Relaxed structures from a DFT study of the asymmetric 27.8° grain boundary (2 -8 7)/(-10 4 1) (Σ13) in CsCl-type NiAl

They can include metastable forms and reference structures, such as a clean host or a free molecule. Learned potentials proposed many of the starting structures, and made any amorphous part.

A form of the boundary (119 Al and 119 Ni atoms), relaxed in r2SCAN:
238
Lattice="8.5913 0 0.0087 2.8638 10.3254 0.0045 -0.8387 4.9482 32.1264" pbc="T T T"
Al 3.34 5.846 0.048
Ni 9.538 6.497 0.258
Al 7.153 7.157 0.469
Ni 4.769 7.834 0.528
Al 2.384 8.493 0.603
Ni 8.597 9.147 0.77
Al 6.21 9.795 0.983
Ni 3.834 10.448 1.124
Al 7.169 0.783 1.188
Ni 4.795 1.461 1.256
Al 2.382 2.111 1.489
Ni 8.594 2.743 1.692
Al 6.208 3.437 1.722
Ni 3.832 4.132 1.716
Al 1.417 4.747 1.983
Ni 7.615 5.402 2.204
Al 5.249 6.123 2.226
Ni 2.86 6.769 2.248
Al 9.068 7.383 2.512
Ni 6.689 8.058 2.777
Al 4.316 8.729 2.814
Ni 10.523 9.372 2.875
Al 8.121 10.041 3.019
Ni 5.706 10.708 3.267
Al 0.459 1.022 3.415
Al 4.265 2.427 3.45
Ni 6.688 1.71 3.451
Ni 1.836 3.02 3.784
Al 8.071 3.673 3.927
Ni 5.694 4.46 3.944
Al 3.325 5.052 3.913
Ni 9.521 5.578 4.279
Al 7.174 6.334 4.475
Ni 4.806 7.013 4.529
Al 2.411 7.607 4.517
Ni 8.642 8.248 4.727
Ni 4.761 0.801 5.074
Al 6.301 9.004 5.088
Ni 3.824 9.583 5.114
Al 9.958 10.255 5.177
Al 2.339 1.309 5.582
Al 6.027 2.812 5.628
Ni 3.702 3.441 5.563
Ni 8.393 1.934 5.674
Ni 2.962 5.84 6.12
Al 1.414 3.843 6.23
Ni 7.709 4.534 6.229
Al 5.41 5.39 6.3
Al 9.01 6.51 6.443
Ni 1.923 8.319 6.709
Ni 8.224 9.519 6.814
Al 4.29 7.835 6.877
Ni 6.757 7.375 7.082
Ni 4.172 1.621 7.205
Ni 5.592 9.834 7.255
Al 3.175 10.328 7.331
Al 6.467 1.367 7.628
Al 4.008 3.894 7.896
Ni 8.641 2.232 8.158
Ni 6.506 3.928 8.317
Al 2.38 6.194 8.312
Ni 4.809 6.127 8.65
Al 9.019 8.127 8.553
Al 2.395 1.909 8.77
Al 7.301 10.242 8.843
Al 9.078 4.315 9.028
Ni 2.972 8.416 9.064
Al 7.176 6.263 9.277
Ni 9.724 10.28 9.415
Al 5.385 8.435 9.485
Ni 4.82 2.207 9.602
Ni 2.845 4.383 9.925
Al 3.455 10.617 9.99
Al 7.214 2.359 10.163
Ni 9.522 6.41 10.215
Al 5.288 4.472 10.432
Ni 7.712 8.517 10.524
Ni 5.827 10.655 10.698
Ni 1.021 2.536 10.752
Al 3.434 6.613 10.756
Ni 7.685 4.622 11.084
Al 10.124 8.648 11.107
Ni 5.825 6.73 11.335
Al 8.206 10.815 11.34
Al 3.385 2.604 11.551
Ni 3.946 8.849 11.611
Al 1.464 4.703 11.876
Ni 10.573 10.96 11.939
Ni 5.792 2.769 12.147
Al 8.166 6.811 12.169
Al 6.271 8.949 12.395
Ni 3.877 4.865 12.461
Al 4.357 11.107 12.598
Al 8.18 2.887 12.826
Ni 1.986 6.936 12.77
Al 6.273 4.995 13.106
Ni 8.661 9.086 13.068
Ni 6.725 11.215 13.309
Al 4.38 7.113 13.373
Ni 1.961 2.987 13.574
Al 2.474 9.226 13.653
Ni 8.656 5.1 13.87
Al 9.133 11.368 13.922
Ni 6.745 7.224 14.105
Al 4.366 3.148 14.185
Ni 4.837 9.36 14.329
Al 2.462 5.238 14.491
Ni 2.932 11.491 14.563
Ni 6.762 3.283 14.836
Al 9.142 7.361 14.769
Al 7.219 9.489 15.029
Ni 4.857 5.397 15.096
Al 5.309 11.603 15.292
Ni 2.952 7.509 15.361
Al 0.55 3.391 15.561
Ni 9.615 9.637 15.624
Al 7.234 5.512 15.823
Ni 7.697 11.756 15.905
Al 5.324 7.639 16.063
Ni 2.952 3.523 16.221
Al 3.415 9.766 16.303
Ni 1.034 5.642 16.502
Al 10.099 11.887 16.566
Al 5.34 3.675 16.835
Ni 7.697 7.77 16.765
Ni 5.791 9.882 17.031
Al 3.43 5.79 17.097
Ni 3.887 11.996 17.291
Al 1.507 7.918 17.358
Ni 7.717 3.788 17.563
Al 8.186 10.04 17.635
Ni 5.812 5.919 17.797
Al 6.283 12.131 17.941
Ni 3.904 8.054 18.021
Al 1.516 3.911 18.204
Ni 1.993 10.179 18.256
Al 8.175 6.053 18.474
Ni 8.688 12.291 18.553
Ni 3.924 4.064 18.817
Al 6.269 8.166 18.753
Al 4.376 10.284 19.021
Ni 1.988 6.193 19.058
Al 2.469 12.392 19.3
Ni 8.663 8.343 19.356
Al 6.292 4.172 19.529
Al 4.378 6.33 19.732
Ni 6.772 10.413 19.666
Al 2.483 8.467 19.958
Ni 4.857 12.509 19.979
Ni 0.076 4.319 20.187
Al 9.185 10.576 20.25
Ni 6.703 6.43 20.515
Al 7.264 12.674 20.575
Al 2.443 4.464 20.786
Ni 4.823 8.548 20.792
Al 0.525 6.631 21.02
Ni 2.964 10.656 21.043
Ni 4.822 4.624 21.429
Al 7.215 8.666 21.371
Ni 9.628 12.743 21.375
Ni 2.937 6.762 21.603
Al 5.361 10.807 21.694
Ni 1.127 8.868 21.912
Al 3.435 12.92 21.963
Al 7.194 4.661 22.137
Ni 7.804 10.896 22.201
Ni 5.829 13.072 22.525
Al 5.264 6.844 22.642
Ni 0.925 4.999 22.712
Al 3.473 9.015 22.849
Ni 7.677 6.863 23.063
Al 1.571 10.963 23.098
Al 3.348 5.036 23.284
Al 8.254 13.369 23.356
Ni 5.84 9.152 23.476
Al 1.63 7.152 23.573
Al 8.269 9.084 23.815
Ni 4.143 11.351 23.81
Ni 2.008 13.046 23.968
Al 6.641 11.385 24.23
Al 4.182 13.911 24.499
Al 7.474 4.95 24.795
Ni 5.057 5.445 24.872
Ni 6.477 13.658 24.921
Ni 3.892 7.903 25.044
Al 6.359 7.443 25.25
Ni 2.425 5.759 25.313
Ni 8.726 6.959 25.417
Al 1.639 8.769 25.683
Al 5.239 9.888 25.826
Ni 2.94 10.744 25.898
Al 9.235 11.435 25.896
Ni 7.687 9.439 26.007
Al 4.622 12.467 26.499
Ni 2.256 13.345 26.452
Al 8.31 13.97 26.544
Ni 6.947 11.838 26.564
Al 0.691 5.023 26.95
Ni 6.825 5.695 27.013
Al 4.348 6.275 27.038
Ni 5.888 14.477 27.053
Ni 2.007 7.03 27.4
Al 8.238 7.672 27.609
Ni 5.843 8.266 27.598
Al 3.475 8.944 27.652
Ni 1.128 9.701 27.847
Al 7.324 10.227 28.214
Ni 4.955 10.818 28.183
Al 2.578 11.606 28.2
Ni 8.813 12.259 28.342
Al 6.383 12.851 28.677
Ni 3.961 13.569 28.675
Al 10.19 14.257 28.712
Ni 4.943 4.57 28.86
Al 2.528 5.238 29.107
Ni 0.126 5.907 29.252
Al 6.333 6.55 29.312
Ni 3.96 7.221 29.35
Al 1.581 7.896 29.614
Ni 7.789 8.509 29.878
Al 5.4 9.156 29.9
Ni 3.034 9.877 29.922
Al 9.232 10.532 30.143
Ni 6.817 11.146 30.41
Al 4.441 11.842 30.405
Ni 2.055 12.536 30.434
Al 8.266 13.167 30.638
Ni 5.853 13.817 30.871
Al 3.48 14.496 30.939
Ni 6.814 4.83 31.002
Al 4.439 5.484 31.144
Ni 2.052 6.132 31.357
Al 8.265 6.785 31.523
Ni 5.88 7.445 31.598
Al 3.496 8.121 31.658
Ni 1.111 8.781 31.869
Al 7.309 9.433 32.078
Ni 4.889 10.111 32.126

A form of the boundary (118 Al and 118 Ni atoms), relaxed in r2SCAN:
236
Lattice="8.5913 0 0.0023 2.8638 10.3254 0.0069 1.4556 -3.4513 32.0388" pbc="T T T"
Al 0 0 0
Ni 6.207 0.628 0.198
Al 3.823 1.325 0.278
Ni 1.446 2 0.34
Al 7.648 2.627 0.517
Ni 5.251 3.297 0.71
Al 2.861 3.978 0.83
Ni 9.06 4.629 0.885
Al 6.677 5.295 1.023
Ni 4.287 5.975 1.211
Al 10.492 6.615 1.364
Ni 8.101 7.284 1.415
Al 5.722 7.967 1.522
Ni 3.345 8.612 1.756
Al 9.552 9.243 1.913
Ni 7.182 9.931 1.977
Al 1.922 0.283 2.063
Ni 8.128 0.892 2.258
Al 5.74 1.557 2.415
Ni 3.369 2.25 2.549
Al 9.547 2.911 2.615
Ni 7.144 3.568 2.733
Al 4.739 4.256 2.947
Ni 2.36 4.909 3.116
Al 8.567 5.57 3.145
Ni 6.166 6.268 3.206
Al 3.781 6.908 3.49
Ni 9.997 7.52 3.663
Al 7.635 8.201 3.685
Ni 5.273 8.902 3.727
Al 11.449 9.476 4.044
Ni 6.199 -0.194 4.229
Al 3.826 0.539 4.279
Ni 1.429 1.148 4.291
Al 7.63 1.805 4.466
Ni 5.257 2.469 4.63
Al 2.841 3.161 4.778
Ni 9.016 3.847 4.839
Al 6.634 4.554 4.895
Ni 4.201 5.24 5.24
Al 10.463 5.808 5.377
Ni 8.105 6.499 5.415
Al 5.691 7.181 5.434
Ni 7.174 9.089 5.906
Al 1.963 -0.569 5.977
Ni 3.289 7.745 6.005
Al 9.554 8.415 5.962
Ni 8.046 0.1 6.259
Al 5.637 0.765 6.531
Al 9.551 2.109 6.486
Ni 7.09 2.879 6.536
Ni 3.284 1.53 6.646
Al 4.694 3.475 6.755
Ni 2.371 4.094 7.042
Ni 6.167 5.485 7.025
Al 8.556 4.706 7.143
Ni 5.351 8.022 7.612
Ni 10.082 6.461 7.737
Al 7.667 7.441 7.663
Ni 1.291 -0.016 8.066
Al 3.986 6.035 8.097
Ni 3.846 -0.288 8.256
Al 7.871 1.535 8.319
Al 11.129 8.53 8.343
Al 6.389 3.828 8.668
Ni 1.724 2.189 8.777
Al 5.986 -0.125 9.209
Al 4.12 2.059 9.16
Ni 6.342 6.2 9.384
Al 2.114 4.385 9.47
Ni 4.475 8.357 9.762
Al 8.793 6.342 9.858
Ni 8.305 -0.011 10.024
Al 6.892 8.473 10.128
Ni 4.545 4.377 10.237
Al 2.187 0.309 10.335
Ni 6.444 2.132 10.257
Ni 2.629 6.569 10.318
Al 8.841 2.421 10.695
Ni 9.37 8.552 10.878
Ni 4.533 0.424 11.081
Al 6.939 4.51 11.087
Ni 2.663 2.611 11.221
Al 4.973 6.612 11.298
Ni 9.359 4.672 11.609
Al 11.7 8.671 11.644
Ni 7.431 6.778 11.848
Al 6.917 0.466 11.894
Al 4.982 2.677 12.054
Al 3.12 4.812 12.223
Ni 5.526 8.925 12.164
Ni 9.332 0.657 12.423
Al 9.825 6.863 12.549
Ni 7.396 2.759 12.724
Al 5.031 -1.329 12.814
Al 3.106 0.842 13.042
Ni 5.46 4.917 13.023
Al 9.806 2.923 13.299
Ni 3.594 6.976 13.34
Ni 7.399 -1.251 13.589
Al 7.892 5.043 13.612
Ni 5.465 0.924 13.793
Al 5.993 7.171 13.886
Ni 3.567 3.068 14.004
Al 1.213 -1.056 14.169
Ni 10.286 5.145 14.254
Al 7.879 1.05 14.435
Ni 8.378 7.274 14.541
Al 5.962 3.179 14.714
Ni 3.593 -0.885 14.777
Ni 1.687 1.22 15.026
Al 4.069 5.278 15.012
Ni 8.372 3.313 15.282
Al 10.749 7.381 15.275
Al 5.962 -0.804 15.518
Ni 6.482 5.444 15.606
Al 4.055 1.353 15.765
Ni 4.564 7.557 15.899
Al 2.164 3.447 16.02
Ni 8.355 -0.664 16.141
Al 8.864 5.54 16.275
Ni 6.437 1.449 16.435
Al 6.957 7.697 16.523
Al 2.171 -0.488 16.765
Ni 4.547 3.58 16.759
Al 8.85 1.615 17.028
Ni 11.232 5.673 17.015
Al 6.957 3.714 17.326
Ni 9.326 7.778 17.264
Ni 4.542 -0.38 17.5
Al 5.04 5.843 17.606
Ni 2.633 1.748 17.787
Al 11.707 7.949 17.872
Ni 9.352 3.825 18.037
Al 6.926 -0.277 18.154
Ni 7.454 5.969 18.247
Al 5.028 1.85 18.428
Ni 5.521 8.144 18.452
Ni 9.325 -0.083 18.7
Al 3.113 3.97 18.741
Ni 7.459 1.976 19.017
Al 9.813 6.051 18.999
Al 7.889 8.222 19.226
Ni 5.523 4.134 19.316
Al 3.095 0.031 19.492
Ni 3.588 6.236 19.617
Al 9.8 2.081 19.818
Ni 7.393 -2.032 19.876
Al 7.938 4.216 19.986
Al 6.003 6.427 20.147
Ni 5.488 0.115 20.192
Al 1.219 -1.778 20.397
Ni 3.56 2.221 20.432
Al 7.946 0.282 20.742
Ni 10.257 4.282 20.82
Al 5.98 2.384 20.954
Ni 8.387 6.469 20.96
Ni 3.55 -1.658 21.162
Al 4.079 4.473 21.345
Ni 10.291 0.324 21.723
Al 10.732 6.584 21.705
Ni 8.375 2.516 21.804
Ni 6.475 4.761 21.783
Al 6.027 -1.58 21.912
Ni 4.614 6.904 22.016
Al 4.126 0.551 22.182
Ni 8.445 -1.464 22.279
Al 10.806 2.508 22.571
Ni 6.578 0.693 22.656
Al 6.934 7.018 22.831
Al 8.799 4.834 22.88
Ni 11.195 4.704 23.263
Al 6.53 3.065 23.372
Al 1.791 -1.637 23.697
Al 5.049 5.358 23.721
Ni 9.074 7.181 23.785
Al 8.933 0.858 23.944
Ni 11.629 6.909 23.975
Ni 2.838 0.432 24.303
Ni 7.568 -1.129 24.428
Al 5.253 -0.548 24.377
Al 4.363 2.187 24.898
Ni 6.752 1.408 25.015
Ni 10.548 2.799 24.999
Al 8.226 3.418 25.286
Ni 9.635 5.363 25.394
Ni 5.829 4.014 25.505
Al 7.282 6.128 25.509
Al 3.368 4.784 25.555
Ni 4.873 6.793 25.781
Ni 9.63 -0.852 26.036
Ni 5.745 -2.196 26.135
Al 3.365 -1.522 26.078
Al 10.956 7.462 26.063
Al 7.228 -0.287 26.606
Ni 4.815 0.394 26.626
Al 2.456 1.085 26.663
Ni 8.718 1.654 26.8
Al 6.285 2.34 27.146
Ni 3.903 3.046 27.201
Al 10.078 3.732 27.263
Ni 7.663 4.424 27.41
Al 5.289 5.088 27.574
Ni 11.49 5.745 27.75
Al 9.094 6.354 27.762
Ni 6.72 7.087 27.811
Al 1.47 -2.582 27.997
Ni 7.646 -2.009 28.314
Al 5.285 -1.308 28.356
Ni 2.922 -0.626 28.378
Al 9.138 -0.015 28.551
Ni 6.753 0.625 28.834
Al 4.352 1.323 28.896
Ni 10.56 1.984 28.924
Al 8.18 2.637 29.094
Ni 5.775 3.325 29.308
Al 3.373 3.982 29.425
Ni 9.55 4.643 29.492
Al 7.179 5.336 29.625
Ni 4.791 6.001 29.782
Al 10.998 6.61 29.978
Ni 5.737 -3.038 30.063
Al 3.367 -2.35 30.128
Ni 9.574 -1.719 30.285
Al 7.198 -1.074 30.518
Ni 4.818 -0.391 30.626
Al 2.428 0.278 30.676
Ni 8.632 0.918 30.83
Al 6.243 1.598 31.018
Ni 3.859 2.264 31.155
Al 10.059 2.915 31.211
Ni 7.669 3.596 31.33
Al 5.272 4.266 31.523
Ni 11.474 4.893 31.701
Al 9.096 5.568 31.762
Ni 6.713 6.265 31.842

A form of the boundary (112 Al and 112 Ni atoms), relaxed in r2SCAN:
224
Lattice="8.5913 0 -0.0001 2.8638 10.3254 -0.0005 -1.8208 5.2203 30.2498" pbc="T T T"
Al 4.296 0 0
Ni 1.908 0.643 0.162
Al 8.12 1.312 0.283
Ni 5.747 1.981 0.356
Al 3.356 2.638 0.491
Ni 0.962 3.287 0.696
Al 7.162 3.957 0.827
Ni 4.783 4.641 0.876
Al 2.391 5.308 1.001
Ni 8.582 5.96 1.223
Al 6.2 6.624 1.365
Ni 3.817 7.307 1.422
Al 10.022 7.966 1.555
Ni 7.635 8.613 1.744
Al 5.252 9.262 1.906
Ni 2.873 9.929 2.019
Al 9.075 10.595 2.118
Ni 3.834 0.931 2.213
Al 1.426 1.579 2.422
Ni 7.644 2.228 2.583
Al 5.26 2.915 2.629
Ni 2.884 3.597 2.666
Al 9.055 4.216 2.923
Ni 6.669 4.878 3.1
Al 4.303 5.594 3.132
Ni 1.911 6.239 3.195
Al 8.113 6.852 3.458
Ni 5.736 7.531 3.685
Al 3.36 8.204 3.724
Ni 9.563 8.851 3.811
Al 7.16 9.516 3.965
Ni 4.74 10.183 4.195
Al 10.954 10.83 4.324
Ni 5.727 1.19 4.38
Al 3.311 1.9 4.388
Ni 0.881 2.497 4.718
Al 7.118 3.149 4.834
Al 2.377 4.527 4.849
Ni 4.744 3.932 4.857
Ni 8.574 5.049 5.219
Al 6.222 5.807 5.386
Ni 3.852 6.487 5.435
Al 1.46 7.084 5.451
Ni 7.688 7.719 5.67
Al 5.345 8.474 6
Ni 2.871 9.066 6.024
Ni 6.665 10.604 6.016
Al 9.005 9.736 6.103
Ni 2.747 2.917 6.495
Al 4.245 11.115 6.507
Ni 7.443 1.415 6.593
Al 5.076 2.291 6.553
Ni 6.753 4.011 7.136
Ni 2.014 5.315 7.057
Al 0.458 3.319 7.166
Al 4.46 4.87 7.22
Al 8.05 5.982 7.374
Ni 9.558 7.797 7.639
Ni 7.276 9.002 7.743
Al 3.335 7.316 7.792
Ni 5.805 6.864 8.001
Ni 6.078 11.436 8.139
Ni 4.647 9.313 8.16
Al 2.229 9.805 8.247
Al 8.374 11.163 8.549
Al 3.043 3.383 8.823
Ni 7.679 1.704 9.075
Ni 5.545 3.4 9.235
Al 1.414 5.672 9.241
Al 8.053 7.6 9.478
Ni 3.841 5.612 9.568
Al 4.292 11.716 9.688
Al 6.336 9.722 9.765
Al 8.107 3.795 9.944
Ni 1.998 7.893 9.99
Al 6.206 5.739 10.192
Ni 8.745 9.752 10.346
Al 4.415 7.917 10.394
Ni 6.706 12.015 10.532
Ni 1.868 3.857 10.853
Al 2.479 10.101 10.904
Ni 8.555 5.887 11.143
Al 9.1 12.16 11.08
Al 4.312 3.952 11.352
Ni 6.739 7.991 11.44
Ni 4.854 10.133 11.609
Ni 0.046 2.02 11.66
Al 2.459 6.086 11.685
Ni 6.713 4.098 11.995
Al 9.149 8.119 12.035
Ni 4.852 6.209 12.239
Al 7.226 10.29 12.266
Ni 2.981 8.33 12.511
Al 5.269 12.404 12.483
Al 0.489 4.176 12.807
Ni 9.592 10.438 12.845
Al 7.19 6.284 13.091
Ni 7.672 12.573 13.064
Al 5.299 8.421 13.307
Ni 2.903 4.334 13.4
Al 3.383 10.588 13.503
Ni 1.005 6.408 13.712
Al 10.069 12.691 13.734
Al 5.299 4.473 14.016
Ni 7.677 8.561 14.002
Ni 5.744 10.68 14.246
Al 3.407 6.59 14.279
Ni 3.845 12.781 14.516
Al 1.494 8.708 14.555
Ni 7.675 4.566 14.805
Al 8.151 10.85 14.834
Ni 5.773 6.699 15.028
Al 3.385 2.609 15.125
Ni 3.861 8.845 15.222
Al 1.483 4.695 15.416
Ni 1.958 10.978 15.445
Ni 5.789 2.763 15.733
Al 8.14 6.836 15.695
Ni 3.89 4.864 16.004
Al 6.227 8.954 15.971
Ni 1.957 6.983 16.248
Al 4.335 11.071 16.234
Al -0.435 2.854 16.516
Ni 8.629 9.136 16.538
Al 6.251 4.956 16.747
Al 4.335 7.123 16.942
Ni 6.73 11.211 16.85
Ni 1.962 2.972 17.186
Al 2.444 9.26 17.159
Ni 0.041 5.106 17.405
Al 9.145 11.369 17.443
Ni 6.653 7.215 17.739
Al 4.365 3.14 17.767
Al 2.408 5.255 17.984
Ni 4.782 9.335 18.011
Al 0.485 7.426 18.215
Ni 2.921 11.446 18.255
Ni 4.78 5.412 18.641
Al 7.175 9.458 18.565
Ni 9.588 13.525 18.589
Ni 2.895 7.554 18.81
Al 5.322 11.592 18.898
Ni 1.079 9.658 19.107
Al 0.533 3.384 19.17
Al 7.155 5.444 19.346
Ni 7.765 11.687 19.397
Ni 2.928 3.53 19.718
Ni 0.888 5.793 19.904
Al 5.219 7.627 19.856
Al 3.428 9.805 20.058
Ni 7.636 7.652 20.26
Al 1.526 11.749 20.306
Al 3.298 5.822 20.485
Al 5.342 3.829 20.562
Ni 5.793 9.933 20.682
Al 1.581 7.944 20.772
Al 8.22 9.873 21.009
Ni 4.089 12.144 21.015
Ni 1.955 13.841 21.175
Al 6.591 12.162 21.427
Al 1.26 4.382 21.701
Al 7.405 5.739 22.003
Ni 3.555 4.108 22.111
Ni 4.987 6.231 22.09
Ni 3.828 8.681 22.249
Ni 2.358 6.542 22.507
Al 6.299 8.228 22.458
Ni 0.076 7.747 22.611
Al 1.584 9.562 22.876
Al 5.174 10.674 23.03
Ni 2.881 11.534 23.114
Al 9.176 12.225 23.084
Ni 7.62 10.23 23.193
Al 5.389 4.429 23.743
Al 4.558 13.253 23.697
Ni 2.19 14.13 23.657
Ni 6.887 12.628 23.755
Al 0.629 5.809 24.147
Ni 2.969 4.941 24.234
Ni 6.763 6.479 24.226
Al 4.289 7.07 24.25
Ni 1.946 7.826 24.58
Al 8.173 8.461 24.799
Ni 5.782 9.058 24.815
Al 3.412 9.738 24.864
Ni 1.059 10.495 25.031
Al 7.257 11.017 25.401
Ni 4.89 11.612 25.393
Al 2.515 12.395 25.416
Ni 8.752 13.048 25.532
Al -1.32 4.714 25.926
Al 6.323 13.644 25.862
Ni 3.907 14.354 25.87
Ni 4.893 5.361 26.055
Al 2.474 6.028 26.285
Ni 0.071 6.694 26.439
Al 6.274 7.34 26.526
Ni 3.897 8.013 26.565
Al 1.521 8.693 26.792
Ni 7.722 9.306 27.055
Al 5.331 9.95 27.118
Ni 2.965 10.667 27.149
Al 0.579 11.328 27.327
Ni 6.75 11.947 27.584
Al 4.374 12.63 27.621
Ni 1.989 13.316 27.667
Al 8.207 13.966 27.828
Ni 5.8 14.613 28.037
Al 0.559 4.949 28.132
Ni 6.761 5.615 28.231
Al 4.382 6.282 28.344
Ni 1.999 6.932 28.506
Al -0.388 7.579 28.695
Ni 5.817 8.238 28.828
Al 3.434 8.921 28.885
Ni 1.052 9.585 29.027
Al 7.243 10.236 29.249
Ni 4.851 10.904 29.374
Al 2.472 11.588 29.423
Ni 8.672 12.257 29.554
Al 6.278 12.906 29.759
Ni 3.887 13.564 29.894
Al 1.514 14.233 29.966
Ni 7.726 14.901 30.088
